Relaxed structures from a DFT study of Al substituting for Sc at the coincidence interface of Al3Sc(111) with Si-terminated 3C-SiC(111)

They can include metastable forms and reference structures, such as a clean host or a free molecule. Learned potentials proposed many of the starting structures, and made any amorphous part.

A slab (Al73C52Sc23Si52, net moment 12.8 μB), relaxed in r2SCAN with the first 42 atoms held:
200
Lattice="11.5584 0 0 -5.7792 10.0099 0 0 0 35.03" pbc="T T F"
Si 0.038 0.011 13.966
Si 3.166 0.738 13.956
Si 6.247 1.494 13.966
Si 9.35 2.297 14.007
Si 0.934 3.042 13.97
Si 4.047 3.822 13.999
Si 7.133 4.646 13.97
Si -1.353 5.386 13.966
Si 1.764 6.127 13.999
Si 4.901 6.952 13.999
Si -3.546 7.731 13.956
Si -0.467 8.432 13.956
Si 2.645 9.213 13.97
C 1.39 1.29 14.541
C 4.519 2.018 14.539
C -3.136 5.917 14.541
C -0.034 6.62 14.539
C 6.227 8.263 14.539
C -2.209 8.97 14.476
C 0.899 9.693 14.541
C 9.83 0.523 14.655
C 7.574 2.768 14.655
C -0.912 3.6 14.655
C 2.263 4.312 14.652
C 5.369 5.163 14.652
C 3.079 7.427 14.652
Al 4.756 1.57 16.538
Al -0.542 6.639 16.538
Al 6.497 8.692 16.538
Al 1.865 1.313 16.568
Al 10.68 1.352 16.554
Al 7.867 1.618 16.554
Al -2.055 3.921 16.554
Sc 6.381 3.928 16.563
Sc 0.688 4.052 16.563
Al -3.393 6.317 16.568
Sc 3.642 8.921 16.563
Al 0.681 9.271 16.568
Al 3.391 4.073 16.657
Al 5.011 6.259 16.657
Al 2.309 6.569 16.657
Sc -2.209 8.97 16.673
Si 3.125 0.759 6.491
Si 6.238 1.525 6.495
Si 9.35 2.297 6.496
Si 0.902 3.071 6.495
Si 4.013 3.837 6.495
Si 7.124 4.604 6.495
Si -1.321 5.378 6.495
Si 1.794 6.149 6.495
Si 4.905 6.915 6.495
Si -3.543 7.685 6.492
Si -0.428 8.457 6.492
Si 2.686 9.226 6.495
Si -5.763 9.998 6.495
C 9.798 0.501 7.078
C 1.347 1.275 7.076
C 4.458 2.041 7.076
C 7.57 2.808 7.078
C -0.877 3.583 7.078
C 2.236 4.353 7.08
C 5.347 5.118 7.08
C -3.101 5.888 7.076
C 0.015 6.662 7.076
C 3.129 7.43 7.08
C 6.239 8.199 7.076
C -2.208 8.97 7.069
C 0.907 9.739 7.076
Si 9.799 0.501 8.98
Si 1.348 1.276 8.979
Si 4.459 2.039 8.978
Si 7.57 2.806 8.98
Si -0.878 3.584 8.98
Si 2.236 4.355 8.983
Si 5.346 5.117 8.983
Si -3.102 5.888 8.979
Si 0.014 6.662 8.978
Si 3.131 7.429 8.983
Si 6.24 8.2 8.978
Si -2.209 8.97 8.971
Si 0.908 9.738 8.979
C 4.908 0.242 9.57
C 8.024 1.011 9.582
C -0.432 1.792 9.582
C 2.68 2.562 9.583
C 5.791 3.319 9.583
C 8.899 4.088 9.582
C 0.456 4.868 9.584
C 3.571 5.634 9.59
C 6.676 6.398 9.583
C -1.768 7.171 9.57
C 1.356 7.94 9.583
C 4.465 8.714 9.583
C -3.987 9.488 9.57
Si 4.91 0.235 11.464
Si 8.025 1.013 11.477
Si -0.433 1.792 11.477
Si 2.688 2.557 11.48
Si 5.794 3.31 11.48
Si 8.9 4.087 11.477
Si 0.447 4.87 11.48
Si 3.571 5.634 11.489
Si 6.677 6.407 11.48
Si -1.775 7.173 11.464
Si 1.348 7.937 11.48
Si 4.471 8.721 11.48
Si -3.982 9.493 11.464
C 0.017 0.01 12.069
C 3.135 0.768 12.053
C 6.256 1.513 12.069
C 9.35 2.297 12.101
C 0.894 3.083 12.083
C 4.023 3.842 12.098
C 7.118 4.591 12.083
C -1.341 5.368 12.069
C 1.793 6.138 12.098
C 4.897 6.921 12.098
C -3.556 7.689 12.053
C -0.426 8.444 12.054
C 2.701 9.227 12.083
Al 0.628 2.308 18.895
Sc 3.477 2.299 18.895
Al 6.431 2.31 18.889
Sc 9.351 2.297 18.925
Al 7.925 4.747 18.895
Al -0.737 4.82 18.888
Sc 6.508 7.219 18.894
Sc 0.73 7.384 18.894
Al 2.164 9.847 18.895
Al 5.022 9.772 18.888
Al 2.08 4.807 18.963
Al 5.036 4.755 18.962
Al -2.154 7.302 18.953
Al 3.601 7.34 18.963
Al -3.679 9.759 18.953
Al -0.788 9.852 18.953
Sc 0.667 0.625 21.253
Al 3.558 0.625 21.295
Sc 6.468 0.646 21.253
Al 9.356 0.625 21.284
Al -0.76 3.135 21.284
Al 2.107 3.137 21.28
Al 5.007 3.129 21.288
Al 7.904 3.131 21.284
Sc -2.194 5.622 21.253
Al 0.688 5.647 21.29
Sc 3.574 5.634 21.279
Al 6.469 5.612 21.279
Al -3.638 8.127 21.295
Al 5.027 8.127 21.289
Al -0.756 8.151 21.296
Al 2.144 8.152 21.281
Al 2.117 1.462 23.643
Al 5.027 1.466 23.642
Al -3.643 6.46 23.643
Al -0.761 6.461 23.642
Al -5.1 8.976 23.642
Al 0.69 8.982 23.642
Al -0.771 1.465 23.653
Al 7.916 1.472 23.652
Al -2.202 3.956 23.652
Sc 0.69 3.967 23.652
Al 3.574 3.97 23.651
Sc 6.46 3.97 23.651
Al 2.133 6.469 23.652
Al 5.017 6.464 23.651
Sc -2.205 8.971 23.686
Sc 3.575 8.966 23.652
Sc 3.576 2.268 25.942
Sc 0.661 7.318 25.944
Sc 6.492 7.317 25.941
Al 6.457 2.334 26.048
Sc 9.356 2.298 26.037
Al -0.723 4.789 26.05
Al 4.994 9.78 26.048
Al 0.695 2.336 26.052
Al 2.145 4.807 26.101
Al 5.008 4.809 26.099
Al 7.875 4.791 26.05
Al -2.203 7.317 26.065
Al 3.575 7.289 26.101
Al -3.635 9.798 26.065
Al -0.769 9.799 26.065
Al 2.159 9.779 26.052
Sc 0.683 0.632 28.354
Sc 6.471 0.633 28.353
Al 2.141 3.169 28.427
Al 5.018 3.171 28.432
Sc -2.2 5.63 28.354
Al 0.726 5.619 28.432
Al 6.434 5.623 28.429
Al 2.162 8.115 28.433
Al 4.992 8.114 28.427
Al 3.578 0.644 28.536
Al 9.358 0.558 28.528
Al -0.697 3.165 28.529
Al 7.85 3.171 28.527
Al 3.579 5.635 28.531
Al -3.658 8.129 28.535
Al -0.745 8.133 28.537
